Relaxed point defects in Y7IrO12 (R-3)

Each is one defect in a periodic cell, named by the atoms that it adds and removes. Nearby atoms may have rearranged, and its site needn't be the most stable one. Unless it was free, the lattice is the bulk crystal's, which may come from another functional.

One O vacancy (Ir3O35Y21, charge +2), loosely relaxed in r2SCAN:
59
Lattice="4.9108 -8.5058 0 -4.9108 -8.5058 0 0 0 -10.1103" pbc="T T T"
O -1.237 -12.817 -9.545
O 1.969 -11.708 -9.364
O -0.714 -9.493 -9.43
O 0.666 -1.678 -9.063
O 3.171 -8.304 -8.976
O -3.811 -7.178 -8.983
Y -0.905 -14.726 -8.623
Y 0.875 -7.955 -8.607
Y -2.417 -5.344 -8.569
Y 1.516 -3.801 -8.609
Y -0.012 -11.351 -8.375
Y 3.405 -10.423 -8.219
Y -2.514 -8.917 -8.238
O -0.641 -4.065 -7.883
O -1.069 -7.068 -7.837
O 1.872 -5.955 -7.772
O -2 -11.05 -7.401
O 1.274 -9.791 -7.381
O 0.523 -13.441 -7.319
Ir 0.041 -5.667 -6.751
O 3.7 -10.057 -6.055
O -2.922 -8.825 -6.063
O -1.721 -5.38 -5.676
O 0.663 -7.292 -5.602
O 1.092 -4.245 -5.627
Y 1.009 -13.448 -5.161
Y -2.338 -10.973 -5.238
Y 1.553 -9.403 -5.249
Y -4.821 -8.636 -4.97
Y -1.505 -7.542 -4.899
Y 2.287 -5.961 -4.788
Y -0.838 -3.411 -4.828
O -1.084 -12.802 -4.491
O 1.808 -11.526 -4.465
O -0.619 -9.681 -4.531
O 3.016 -8.035 -4.143
O -3.744 -6.873 -4.137
O 0.752 -1.89 -4.001
Ir 0.017 -11.324 -3.411
O -1.313 -7.225 -2.722
O 1.92 -5.955 -2.707
O -0.757 -3.799 -2.664
O 0.673 -12.973 -2.31
O -1.748 -11.057 -2.323
O 1.087 -9.93 -2.314
Y 2.514 -8.109 -1.895
Y -3.417 -6.622 -1.895
Y 0.853 -2.276 -1.811
Y -1.533 -13.161 -1.58
Y -0.051 -5.674 -1.631
Y -0.881 -9.077 -1.493
Y 2.362 -11.719 -1.448
O -3.187 -8.752 -1.154
O 3.781 -9.874 -1.146
O -0.712 -15.301 -0.984
O 0.744 -7.559 -0.672
O 1.259 -4.126 -0.664
O -2.048 -5.396 -0.639
Ir -0.009 -0.024 -0.012

One O vacancy (Ir3O35Y21, charge +1, atomic moments summing to 0.5 μB), loosely relaxed in r2SCAN:
59
Lattice="4.9108 -8.5058 0 -4.9108 -8.5058 0 0 0 -10.1103" pbc="T T T"
O -1.246 -12.888 -9.477
O 1.979 -11.671 -9.405
O -0.731 -9.483 -9.44
O 3.149 -8.279 -9.016
O -3.812 -7.143 -9.001
O 0.659 -1.662 -9.039
Y 0.863 -7.943 -8.615
Y -2.403 -5.314 -8.594
Y 1.516 -3.796 -8.614
Y -0.888 -14.76 -8.404
Y -0.007 -11.349 -8.399
Y 3.397 -10.397 -8.229
Y -2.523 -8.898 -8.237
O -0.648 -4.048 -7.873
O -1.087 -7.061 -7.843
O 1.791 -5.942 -7.833
O 0.637 -13.314 -7.363
O -1.997 -11.044 -7.407
O 1.264 -9.779 -7.396
Ir 0.019 -5.668 -6.743
O 3.677 -10.076 -6.064
O -2.919 -8.819 -6.066
O 0.661 -7.295 -5.599
O -1.731 -5.394 -5.638
O 1.103 -4.273 -5.619
Y 1.546 -9.429 -5.25
Y 0.955 -13.509 -5.196
Y -2.36 -10.963 -5.245
Y -4.872 -8.563 -5.029
Y -1.515 -7.546 -4.883
Y 2.356 -6.012 -4.83
Y -0.842 -3.408 -4.847
O -1.088 -12.769 -4.499
O 1.781 -11.563 -4.481
O -0.63 -9.69 -4.516
O 2.974 -8.128 -4.075
O -3.713 -6.9 -4.087
O 0.742 -1.865 -4.031
Ir 0.009 -11.335 -3.396
O -1.291 -7.23 -2.715
O 1.96 -5.965 -2.712
O -0.74 -3.795 -2.687
O 0.662 -12.975 -2.28
O -1.745 -11.074 -2.29
O 1.089 -9.947 -2.284
Y 2.516 -8.116 -1.875
Y -3.407 -6.621 -1.882
Y 0.863 -2.266 -1.848
Y -0.025 -5.67 -1.664
Y -1.526 -13.196 -1.531
Y 2.379 -11.718 -1.474
Y -0.876 -9.079 -1.498
O 3.802 -9.881 -1.139
O -3.176 -8.755 -1.141
O -0.685 -15.328 -1.039
O 0.726 -7.551 -0.674
O -2.016 -5.377 -0.656
O 1.262 -4.113 -0.67
Ir -0.005 -0.01 -0.012

One Y vacancy (Ir3O36Y20, charge -3), loosely relaxed in r2SCAN:
59
Lattice="4.9108 -8.5058 0 -4.9108 -8.5058 0 0 0 -10.1103" pbc="T T T"
O -1.265 -12.637 -9.574
O 1.956 -11.627 -9.507
O -0.734 -9.425 -9.393
O 3.027 -8.42 -9.29
O -3.672 -7.147 -9.241
O 0.64 -1.647 -9.008
Y 0.948 -7.889 -8.638
Y -2.491 -5.315 -8.633
Y 1.607 -3.843 -8.635
Y -0.003 -11.378 -8.372
Y 3.365 -10.393 -8.275
Y -2.548 -8.839 -8.252
O 1.536 -5.9 -7.917
O -0.686 -4.048 -7.876
O -1.144 -7.021 -7.818
O -1.996 -11.021 -7.376
O 1.273 -9.721 -7.402
O 1.025 -12.925 -7.211
Ir -0.066 -5.654 -6.697
O 3.66 -10.059 -6.097
O -2.936 -8.789 -6.07
O -0.676 -15.072 -5.871
O 0.638 -7.306 -5.581
O 1.098 -4.259 -5.622
O -1.749 -5.428 -5.419
Y 1.519 -9.46 -5.253
Y 0.846 -13.612 -5.188
Y -2.412 -10.953 -5.244
Y -0.025 -16.957 -5.053
Y 2.406 -6.043 -4.906
Y -0.878 -3.402 -4.892
Y -1.537 -7.556 -4.825
O -1.108 -12.664 -4.486
O -0.65 -9.709 -4.487
O 1.787 -11.546 -4.394
O 2.888 -8.255 -4.012
O -3.613 -7.003 -3.953
O 0.723 -1.862 -4.041
Ir -0.003 -11.33 -3.348
O -1.233 -7.293 -2.666
O 1.991 -5.983 -2.721
O -0.703 -3.827 -2.747
O 0.657 -13.008 -2.277
O -1.773 -11.108 -2.285
O 1.074 -9.965 -2.19
Y 0.875 -2.286 -1.89
Y 2.511 -8.152 -1.807
Y -3.367 -6.671 -1.78
Y 0.01 -5.681 -1.711
Y -1.487 -13.251 -1.468
Y 2.402 -11.734 -1.543
Y -0.875 -9.12 -1.439
O -0.633 -15.424 -1.259
O 3.83 -9.953 -1.204
O -3.132 -8.831 -1.14
O 0.687 -7.534 -0.684
O -1.958 -5.319 -0.704
O 1.225 -4.128 -0.687
Ir -0.009 -0.022 -0.071

One Ir vacancy (Ir2O36Y21, charge -3), relaxed in r2SCAN:
59
Lattice="4.9108 -8.5058 0 -4.9108 -8.5058 0 0 0 -10.1103" pbc="T T T"
O -1.239 -12.937 -9.45
O 2.005 -11.616 -9.45
O -0.762 -9.469 -9.451
O 3.028 -8.233 -8.915
O -3.732 -7.012 -8.91
O 0.703 -1.769 -8.912
Y 0.855 -7.945 -8.584
Y -2.396 -5.27 -8.586
Y 1.543 -3.796 -8.586
Y -0.826 -14.884 -8.373
Y 0.001 -11.339 -8.41
Y 3.479 -10.283 -8.368
Y -2.655 -8.855 -8.374
O -1.089 -7.025 -7.828
O 1.72 -5.937 -7.826
O -0.629 -4.046 -7.824
O 0.749 -13.153 -7.361
O -1.946 -11.078 -7.364
O 1.196 -9.788 -7.358
Ir 0 -5.67 -6.702
O -0.719 -15.157 -6.112
O 3.666 -10.055 -6.11
O -2.945 -8.81 -6.112
O 0.662 -7.332 -5.602
O -1.77 -5.412 -5.6
O 1.109 -4.266 -5.601
Y 0.862 -13.608 -5.227
Y -2.394 -10.951 -5.229
Y 1.534 -9.46 -5.226
Y -4.911 -8.504 -5.055
Y -1.532 -7.548 -4.885
Y 2.395 -6.059 -4.884
Y -0.86 -3.403 -4.884
O -1.108 -12.743 -4.514
O 1.77 -11.599 -4.513
O -0.662 -9.678 -4.513
O 2.946 -8.198 -4
O -3.665 -6.956 -3.999
O 0.721 -1.853 -4
Ir 0 -11.34 -3.411
O -1.193 -7.224 -2.754
O 1.945 -5.927 -2.751
O -0.749 -3.859 -2.752
O 0.629 -12.961 -2.286
O -1.718 -11.072 -2.285
O 1.091 -9.984 -2.286
Y 2.654 -8.154 -1.738
Y -3.48 -6.725 -1.738
Y 0 -5.67 -1.704
Y 0.828 -2.126 -1.74
Y -1.543 -13.214 -1.526
Y 2.397 -11.74 -1.527
Y -0.852 -9.065 -1.527
O -0.703 -15.241 -1.2
O 3.734 -9.996 -1.209
O -3.026 -8.777 -1.195
O 0.763 -7.539 -0.66
O -2.003 -5.393 -0.661
O 1.239 -4.072 -0.661

One interstitial Y atom (Ir3O36Y22, charge +3), loosely relaxed in r2SCAN:
61
Lattice="4.9108 -8.5058 0 -4.9108 -8.5058 0 0 0 -10.1103" pbc="T T T"
Ir -0.003 -16.96 -10.09
O -1.2 -12.979 -9.516
O 1.879 -11.666 -9.411
O -0.747 -9.476 -9.425
O 3.102 -8.134 -9.093
O -3.789 -6.983 -9.109
Y 1.66 -4.02 -8.86
O 0.597 -1.488 -8.78
Y 0.842 -7.869 -8.613
Y -2.377 -5.196 -8.576
Y 3.183 -10.261 -8.45
Y -0.082 -11.347 -8.366
Y -2.472 -8.662 -8.393
Y -0.813 -14.761 -8.182
O -0.531 -3.89 -7.872
O -1.098 -6.98 -7.836
O 1.775 -5.927 -7.82
O 0.718 -13.195 -7.355
O 1.235 -9.736 -7.443
O -2.084 -11.221 -7.302
Ir 0.009 -5.61 -6.73
Y 0.728 -2.228 -6.739
O -3.05 -8.866 -6.164
O 3.678 -10.057 -6.129
O -0.737 -15.138 -6.011
O 0.601 -7.291 -5.65
O -1.738 -5.407 -5.601
O 1.037 -4.219 -5.519
Y 1.513 -9.437 -5.284
Y 0.865 -13.618 -5.217
Y -0.054 -16.889 -4.86
Y -1.542 -7.563 -4.877
Y 2.332 -6.081 -4.863
Y -2.17 -11.076 -4.808
Y -1.026 -3.497 -4.663
O 1.752 -11.581 -4.446
O -0.574 -9.657 -4.408
O -1.049 -12.865 -4.273
O 0.723 -1.897 -4.104
O 2.858 -8.234 -4.024
O -3.603 -6.934 -4.011
Ir 0.067 -11.35 -3.314
O -1.257 -7.252 -2.711
O 1.977 -6.034 -2.708
O -0.737 -3.759 -2.609
O -1.784 -11.07 -2.372
O 0.726 -12.985 -2.241
O 1.118 -9.979 -2.205
Y 0.842 -2.219 -1.881
Y 2.486 -8.141 -1.831
Y -3.324 -6.613 -1.806
Y 0.002 -5.697 -1.714
Y -1.466 -13.276 -1.628
Y -0.849 -9.088 -1.496
Y 2.387 -11.737 -1.411
O -0.602 -15.458 -1.272
O -3.131 -8.785 -1.012
O 3.806 -9.938 -0.927
O 1.325 -4.082 -0.815
O 0.689 -7.534 -0.655
O -1.92 -5.336 -0.611

One interstitial Y atom (Ir3O36Y22, charge +2, atomic moments summing to 1 μB), loosely relaxed in r2SCAN:
61
Lattice="4.9108 -8.5058 0 -4.9108 -8.5058 0 0 0 -10.1103" pbc="T T T"
Ir 0.008 -16.973 -10.098
O -1.182 -12.961 -9.525
O 1.897 -11.665 -9.407
O -0.736 -9.478 -9.445
O 3.121 -8.151 -9.085
O -3.775 -7.001 -9.104
Y 1.665 -3.995 -8.842
O 0.666 -1.535 -8.841
Y 0.847 -7.862 -8.602
Y -2.359 -5.202 -8.554
Y -0.073 -11.343 -8.372
Y 3.2 -10.267 -8.415
Y -2.466 -8.698 -8.38
Y -0.812 -14.757 -8.198
O 1.817 -5.927 -7.862
O -1.104 -7.003 -7.833
O -0.562 -3.853 -7.848
O 0.719 -13.199 -7.357
O 1.218 -9.732 -7.439
O -2.057 -11.201 -7.304
Ir 0.007 -5.624 -6.739
Y 0.687 -2.252 -6.724
O -3.051 -8.85 -6.159
O 3.63 -10.029 -6.107
O -0.746 -15.139 -6.016
O 0.618 -7.331 -5.627
O -1.788 -5.407 -5.574
O 1.033 -4.239 -5.527
Y 1.515 -9.433 -5.273
Y 0.853 -13.623 -5.211
Y -0.054 -16.896 -4.866
Y -2.175 -11.056 -4.893
Y -1.539 -7.554 -4.888
Y 2.32 -6.077 -4.865
Y -1.04 -3.512 -4.676
O 1.733 -11.58 -4.451
O -0.584 -9.648 -4.376
O -1.062 -12.852 -4.272
O 0.714 -1.907 -4.123
O 2.867 -8.224 -4.005
O -3.622 -6.94 -3.994
Ir 0.058 -11.347 -3.304
O -1.26 -7.234 -2.712
O 1.971 -6.028 -2.707
O -0.742 -3.766 -2.616
O -1.782 -11.069 -2.355
O 0.729 -12.987 -2.238
O 1.125 -9.976 -2.199
Y 0.856 -2.228 -1.896
Y 2.494 -8.136 -1.821
Y -3.331 -6.609 -1.798
Y 0.003 -5.693 -1.705
Y -1.472 -13.266 -1.627
Y -0.852 -9.085 -1.515
Y 2.391 -11.731 -1.407
O -0.612 -15.433 -1.245
O 3.815 -9.932 -0.961
O -3.13 -8.782 -1.046
O 1.321 -4.085 -0.807
O 0.693 -7.533 -0.654
O -1.92 -5.336 -0.6

One interstitial Ir atom (Ir4O36Y21, charge +3), loosely relaxed in r2SCAN:
61
Lattice="4.9108 -8.5058 0 -4.9108 -8.5058 0 0 0 -10.1103" pbc="T T T"
Ir -0.006 -16.947 -10.055
O -1.168 -12.991 -9.542
O 1.897 -11.703 -9.416
O -0.693 -9.479 -9.438
O 3.12 -8.14 -9.037
O -3.773 -7.028 -9.019
Y 1.653 -4.068 -8.871
O 0.633 -1.553 -8.883
Y 0.862 -7.878 -8.631
Y -2.398 -5.261 -8.59
Y -0.055 -11.371 -8.396
Y 3.215 -10.285 -8.444
Y -2.456 -8.773 -8.399
Y -0.809 -14.76 -8.181
O -1.092 -7.017 -7.761
O 1.8 -5.948 -7.767
O -0.461 -3.849 -7.816
O -2.185 -11.189 -7.483
O 0.729 -13.193 -7.358
O 1.247 -9.746 -7.441
Ir 0.753 -2.348 -6.956
Ir 0.018 -5.593 -6.712
O 3.793 -10.174 -6.238
O -3.08 -9.14 -6.203
O -0.702 -15.144 -6.033
O 0.599 -7.259 -5.626
O -1.716 -5.373 -5.588
O 1.03 -4.065 -5.621
Y 1.45 -9.443 -5.285
Y 0.873 -13.608 -5.203
Y 4.876 -8.49 -5.003
Y -1.532 -7.555 -4.888
Y 2.389 -6.085 -4.912
Y -2.352 -10.982 -4.829
Y -0.974 -3.398 -4.716
O 1.749 -11.553 -4.501
O -1.091 -12.791 -4.395
O -0.62 -9.648 -4.446
O 2.873 -8.253 -4.115
O -3.592 -7.002 -4.098
O 0.664 -1.793 -3.887
Ir 0.04 -11.341 -3.372
O 1.994 -6.038 -2.766
O -1.255 -7.269 -2.745
O -0.764 -3.76 -2.618
O 0.717 -13.023 -2.352
O -1.783 -11.071 -2.375
O 1.119 -9.975 -2.255
Y 2.503 -8.147 -1.901
Y -3.337 -6.65 -1.885
Y 0 -5.694 -1.76
Y 0.816 -2.208 -1.779
Y -1.475 -13.266 -1.651
Y 2.356 -11.758 -1.451
Y -0.839 -9.094 -1.51
O -0.595 -15.47 -1.266
O 3.768 -9.911 -0.897
O -3.107 -8.762 -0.948
O 1.325 -4.133 -0.836
O 0.721 -7.53 -0.681
O -1.948 -5.383 -0.633

One interstitial Ir atom (Ir4O36Y21, charge +2, atomic moments summing to 0.9 μB), loosely relaxed in r2SCAN:
61
Lattice="4.9108 -8.5058 0 -4.9108 -8.5058 0 0 0 -10.1103" pbc="T T T"
O -1.213 -12.937 -9.477
O 1.921 -11.672 -9.421
O -0.724 -9.486 -9.447
O 0.694 -1.673 -9.169
O 3.137 -8.158 -9.085
O -3.79 -7.028 -9.075
Y 1.593 -3.963 -8.782
Y 0.85 -7.875 -8.624
Y -2.387 -5.253 -8.593
Y -0.049 -11.344 -8.395
Y 3.26 -10.273 -8.425
Y -2.501 -8.767 -8.413
Y -0.83 -14.759 -8.199
O -1.102 -6.993 -7.875
O 1.797 -5.928 -7.789
O -0.461 -3.757 -7.64
O 1.258 -9.749 -7.451
O 0.725 -13.194 -7.378
O -2.207 -11.064 -7.393
Ir 0.705 -2.033 -6.92
Ir 0.02 -5.628 -6.704
O 3.731 -10.072 -6.18
O -3.047 -8.931 -6.177
O -0.697 -15.166 -6.049
O 0.598 -7.335 -5.685
O -1.733 -5.429 -5.607
O 1.054 -4.418 -5.382
Y 1.471 -9.472 -5.277
Y 0.886 -13.619 -5.223
Y -2.354 -11.094 -4.938
Y 4.877 -8.469 -4.942
Y -1.541 -7.592 -4.894
Y 2.395 -6.134 -4.856
Y -0.909 -3.444 -4.784
O 1.767 -11.587 -4.504
O -0.64 -9.71 -4.493
O -1.064 -12.829 -4.399
O 2.867 -8.278 -4.058
O -3.606 -6.968 -4.05
O 0.709 -1.847 -3.946
Ir 0.037 -11.363 -3.377
O -1.244 -7.269 -2.752
O 2.012 -6.049 -2.705
O -0.75 -3.775 -2.652
O -1.774 -11.102 -2.358
O 0.705 -13 -2.288
O 1.1 -9.976 -2.259
Y 2.495 -8.142 -1.864
Y -3.34 -6.617 -1.867
Y 0.007 -5.695 -1.759
Y 0.844 -2.25 -1.798
Y -1.484 -13.263 -1.58
Y 2.379 -11.736 -1.476
Y -0.851 -9.102 -1.524
O -0.615 -15.409 -1.214
O -3.119 -8.745 -1.065
O 3.779 -9.898 -1.011
O 1.306 -4.159 -0.772
O 0.696 -7.548 -0.674
O -1.933 -5.356 -0.633
Ir 0.01 -16.977 -0.024

O in place of one Y atom (Ir3O37Y20, charge -1, atomic moments summing to 1.9 μB), loosely relaxed in r2SCAN:
60
Lattice="4.9108 -8.5058 0 -4.9108 -8.5058 0 0 0 -10.1103" pbc="T T T"
O -1.249 -12.646 -9.616
O 1.989 -11.599 -9.564
O -0.748 -9.453 -9.417
O 3.118 -8.443 -9.234
O -3.752 -7.221 -9.169
O 0.615 -1.628 -8.964
Y 0.915 -7.979 -8.707
Y -2.479 -5.324 -8.72
Y 1.657 -3.85 -8.687
Y 0.015 -11.42 -8.402
Y 3.356 -10.474 -8.219
Y -2.53 -8.915 -8.211
O 1.381 -5.938 -8.031
O -1.148 -7.039 -7.85
O -0.654 -4.114 -7.934
O -1.973 -11.059 -7.379
O 1.273 -9.728 -7.416
O 1.286 -12.791 -7.232
Ir -0.064 -5.689 -6.758
O -1.145 -13.929 -6.648
O -0.647 -15.228 -6.14
O 3.647 -10.106 -6.072
O -2.908 -8.851 -6.058
O 0.622 -7.282 -5.607
O 1.045 -4.345 -5.636
O -1.646 -5.465 -5.477
Y 0.803 -13.545 -5.308
Y 1.52 -9.496 -5.266
Y -2.365 -11.028 -5.245
Y 0.018 -0.037 -5.077
Y 2.428 -6.067 -4.906
Y -0.891 -3.42 -4.866
Y -1.541 -7.605 -4.827
O -0.642 -9.744 -4.507
O 1.775 -11.599 -4.398
O -1.114 -12.743 -4.321
O 2.921 -8.217 -4.101
O -3.656 -6.943 -4.078
O 0.739 -1.897 -4.096
Ir 0.006 -11.343 -3.326
O -1.282 -7.312 -2.686
O 1.965 -6.012 -2.74
O -0.698 -3.815 -2.736
O -1.767 -11.081 -2.287
O 1.105 -9.922 -2.266
O 0.67 -12.99 -2.246
Y 2.506 -8.129 -1.916
Y -3.397 -6.637 -1.914
Y 0.902 -2.325 -1.938
Y -0.001 -5.7 -1.721
Y 2.399 -11.717 -1.572
Y -1.493 -13.251 -1.517
Y -0.876 -9.131 -1.468
O -0.633 -15.433 -1.255
O 3.924 -9.846 -1.265
O -3.251 -8.81 -1.19
O -1.989 -5.357 -0.752
O 0.699 -7.57 -0.723
O 1.228 -4.145 -0.709
Ir 4.883 -8.488 -0.013

O in place of one Y atom (Ir3O37Y20, charge -3), loosely relaxed in r2SCAN:
60
Lattice="4.9108 -8.5058 0 -4.9108 -8.5058 0 0 0 -10.1103" pbc="T T T"
O -1.333 -11.757 -9.999
O 1.939 -11.66 -9.487
O -1.22 -13.139 -9.359
O -0.705 -9.34 -9.307
O 3.031 -8.442 -9.262
O -3.672 -7.177 -9.225
O 0.63 -1.668 -8.966
Y 0.956 -7.884 -8.615
Y -2.5 -5.338 -8.612
Y 1.575 -3.846 -8.613
Y 0.026 -11.35 -8.294
Y 3.362 -10.419 -8.257
Y -2.547 -8.859 -8.212
O 1.526 -5.901 -7.876
O -0.672 -4.07 -7.863
O -1.161 -7.021 -7.771
O 1.28 -9.74 -7.38
O -1.989 -11.071 -7.336
O 1.067 -12.919 -7.163
Ir -0.071 -5.672 -6.655
O 3.656 -10.09 -6.083
O -2.929 -8.832 -6.031
O -0.654 -15.103 -5.867
O 0.638 -7.334 -5.559
O 1.101 -4.283 -5.584
O -1.733 -5.469 -5.353
Y 0.869 -13.654 -5.157
Y -2.422 -10.99 -5.18
Y 1.535 -9.491 -5.227
Y 4.89 -8.483 -5.038
Y 2.415 -6.074 -4.922
Y -0.878 -3.431 -4.863
Y -1.527 -7.602 -4.791
O -1.087 -12.719 -4.486
O -0.622 -9.754 -4.513
O 1.815 -11.573 -4.336
O 2.893 -8.279 -3.997
O 0.678 -1.887 -4.016
O -3.607 -7.046 -3.923
Ir -0.007 -11.367 -3.355
O 1.989 -6.006 -2.733
O -0.701 -3.867 -2.715
O -1.235 -7.386 -2.621
O -1.848 -11.13 -2.452
O 0.641 -13.048 -2.265
O 1.064 -10.003 -2.182
Y 0.876 -2.342 -1.871
Y 2.51 -8.2 -1.793
Y -3.36 -6.732 -1.75
Y 0.003 -5.736 -1.705
Y -1.5 -13.298 -1.523
Y 2.392 -11.776 -1.532
Y -0.873 -9.204 -1.373
O -0.635 -15.47 -1.264
O 3.825 -9.999 -1.167
O -3.127 -8.894 -1.093
O 0.706 -7.568 -0.673
O -1.964 -5.357 -0.691
O 1.224 -4.209 -0.662
Ir -0.011 -0.059 -0.045

O in place of one Y atom (Ir3O37Y20, charge -5), loosely relaxed in r2SCAN:
60
Lattice="4.9108 -8.5058 0 -4.9108 -8.5058 0 0 0 -10.1103" pbc="T T T"
O 1.924 -11.679 -9.566
O -1.232 -13.31 -9.173
O -0.648 -9.179 -9.152
O 3.073 -8.515 -9.234
O -3.643 -7.232 -9.223
O 0.616 -1.704 -8.922
Y 1.052 -7.919 -8.57
Y -2.528 -5.366 -8.637
Y 1.691 -3.917 -8.586
Y -0.134 -11.436 -8.547
Y 3.337 -10.521 -8.237
Y -2.549 -8.898 -8.154
O 1.456 -5.942 -7.811
O -0.702 -4.125 -7.837
O -1.289 -6.997 -7.6
O 1.304 -9.805 -7.389
O -1.976 -11.046 -7.34
O 1.102 -12.879 -7.209
Ir -0.101 -5.679 -6.581
O 3.677 -10.121 -6.073
O -2.957 -8.869 -5.985
O -0.658 -15.138 -5.874
O 1.135 -4.296 -5.56
O 0.66 -7.33 -5.494
Y 1.537 -9.538 -5.258
O -1.734 -5.464 -5.265
Y 0.882 -13.663 -5.242
Y -2.438 -10.999 -5.135
Y 4.88 -8.51 -5.01
Y -1.515 -7.622 -4.792
Y 2.448 -6.072 -4.848
Y -0.85 -3.442 -4.829
O -1.01 -12.712 -4.645
O -0.593 -9.773 -4.591
O 1.884 -11.578 -4.25
O 2.877 -8.299 -3.998
O 0.626 -1.882 -3.975
O -3.608 -7.047 -3.95
Ir -0.02 -11.391 -3.406
O -1.961 -11.223 -2.789
O 2.06 -5.999 -2.67
O -0.636 -3.916 -2.702
O -1.209 -7.416 -2.635
O 0.612 -13.037 -2.241
O 1.043 -10.029 -2.183
Y 2.543 -8.199 -1.798
Y -3.348 -6.741 -1.798
Y 0.978 -2.389 -1.816
Y 0.039 -5.787 -1.701
Y 2.421 -11.792 -1.595
O -0.588 -15.524 -1.271
Y -0.874 -9.304 -1.25
Y -1.458 -13.205 -1.199
O 3.855 -10.022 -1.21
O -3.141 -8.871 -1.174
O -1.955 -5.387 -0.712
O 0.764 -7.597 -0.641
O 1.206 -4.268 -0.593
O -1.467 -11.168 -0.294
Ir 0.013 -0.102 -0.053

O in place of one Y atom (Ir3O37Y20, charge -2, atomic moments summing to 0.9 μB), loosely relaxed in r2SCAN:
60
Lattice="4.9108 -8.5058 0 -4.9108 -8.5058 0 0 0 -10.1103" pbc="T T T"
O -1.346 -11.753 -9.992
O 1.946 -11.646 -9.49
O -1.209 -13.13 -9.362
O -0.714 -9.333 -9.298
O 3.069 -8.436 -9.236
O -3.71 -7.202 -9.193
O 0.621 -1.648 -8.934
Y 0.952 -7.898 -8.625
Y -2.518 -5.327 -8.634
Y 1.577 -3.83 -8.634
Y 0.024 -11.347 -8.295
Y 3.362 -10.436 -8.229
Y -2.543 -8.876 -8.181
O 1.499 -5.896 -7.879
O -0.672 -4.089 -7.873
O -1.154 -6.996 -7.787
O 1.283 -9.733 -7.384
O -1.996 -11.079 -7.334
O 1.084 -12.906 -7.167
Ir -0.07 -5.677 -6.675
O 3.651 -10.093 -6.074
O -2.912 -8.837 -6.019
O -0.648 -15.103 -5.882
O 0.628 -7.313 -5.562
O 1.072 -4.325 -5.574
O -1.68 -5.473 -5.373
Y 0.868 -13.651 -5.173
Y -2.415 -11 -5.18
Y 1.534 -9.497 -5.229
Y 4.895 -8.482 -5.052
Y 2.434 -6.086 -4.901
Y -1.522 -7.62 -4.767
Y -0.884 -3.413 -4.841
O -1.084 -12.728 -4.48
O -0.62 -9.759 -4.511
O 1.816 -11.579 -4.333
O 2.891 -8.27 -4.017
O 0.682 -1.901 -4.036
O -3.596 -7.032 -3.947
Ir -0.004 -11.369 -3.353
O 1.992 -6.015 -2.72
O -0.705 -3.863 -2.701
O -1.246 -7.397 -2.603
O -1.845 -11.127 -2.454
O 0.645 -13.044 -2.261
O 1.063 -9.998 -2.185
Y 0.886 -2.361 -1.899
Y 2.505 -8.187 -1.829
Y -3.368 -6.721 -1.789
Y -0.002 -5.742 -1.693
Y -1.497 -13.296 -1.518
Y 2.391 -11.77 -1.53
Y -0.878 -9.212 -1.365
O -0.632 -15.476 -1.254
O 3.868 -9.95 -1.183
O -3.184 -8.893 -1.107
O 0.714 -7.581 -0.673
O -1.982 -5.366 -0.695
O 1.224 -4.213 -0.664
Ir -0.019 -0.038 -0.012

O in place of one Y atom (Ir3O37Y20, charge -4, atomic moments summing to 0.9 μB), loosely relaxed in r2SCAN:
60
Lattice="4.9108 -8.5058 0 -4.9108 -8.5058 0 0 0 -10.1103" pbc="T T T"
O 1.939 -11.666 -9.533
O -1.193 -13.236 -9.27
O -0.668 -9.224 -9.205
O 3.045 -8.454 -9.245
O -3.662 -7.194 -9.219
O 0.621 -1.662 -8.932
Y 0.988 -7.867 -8.581
Y -2.504 -5.336 -8.631
Y 1.642 -3.835 -8.644
Y -0.047 -11.365 -8.433
Y 3.347 -10.449 -8.255
Y -2.546 -8.861 -8.174
O 1.513 -5.871 -7.853
O -0.688 -4.07 -7.839
O -1.185 -6.981 -7.728
O 1.294 -9.765 -7.395
O -1.982 -11.05 -7.332
O 1.067 -12.893 -7.202
Ir -0.073 -5.655 -6.627
O 3.663 -10.089 -6.082
O -2.933 -8.832 -6.001
O -0.656 -15.118 -5.875
O 0.654 -7.329 -5.544
O 1.116 -4.285 -5.541
Y 1.538 -9.507 -5.253
O -1.735 -5.474 -5.327
Y 0.876 -13.656 -5.211
Y -2.429 -10.991 -5.151
Y 4.885 -8.487 -5.02
Y 2.432 -6.066 -4.885
Y -0.867 -3.431 -4.861
Y -1.514 -7.612 -4.769
O -1.042 -12.709 -4.581
O -0.597 -9.767 -4.571
O 1.844 -11.578 -4.305
O 2.883 -8.284 -3.995
O 0.642 -1.878 -4.003
O -3.605 -7.038 -3.926
Ir -0.014 -11.376 -3.388
O 2.024 -5.998 -2.701
O -0.68 -3.901 -2.722
O -1.919 -11.161 -2.648
O -1.227 -7.454 -2.603
O 0.618 -13.037 -2.25
O 1.04 -10.024 -2.167
Y 0.898 -2.372 -1.862
Y 2.514 -8.196 -1.789
Y -3.358 -6.756 -1.76
Y 0.01 -5.782 -1.708
Y 2.402 -11.789 -1.573
Y -1.485 -13.234 -1.384
O -0.623 -15.485 -1.261
Y -0.896 -9.328 -1.269
O 3.833 -10.008 -1.184
O -3.138 -8.905 -1.11
O 0.728 -7.584 -0.652
O -1.969 -5.374 -0.713
O 1.187 -4.246 -0.648
O -1.481 -11.37 -0.096
Ir -0.006 -0.073 -0.043
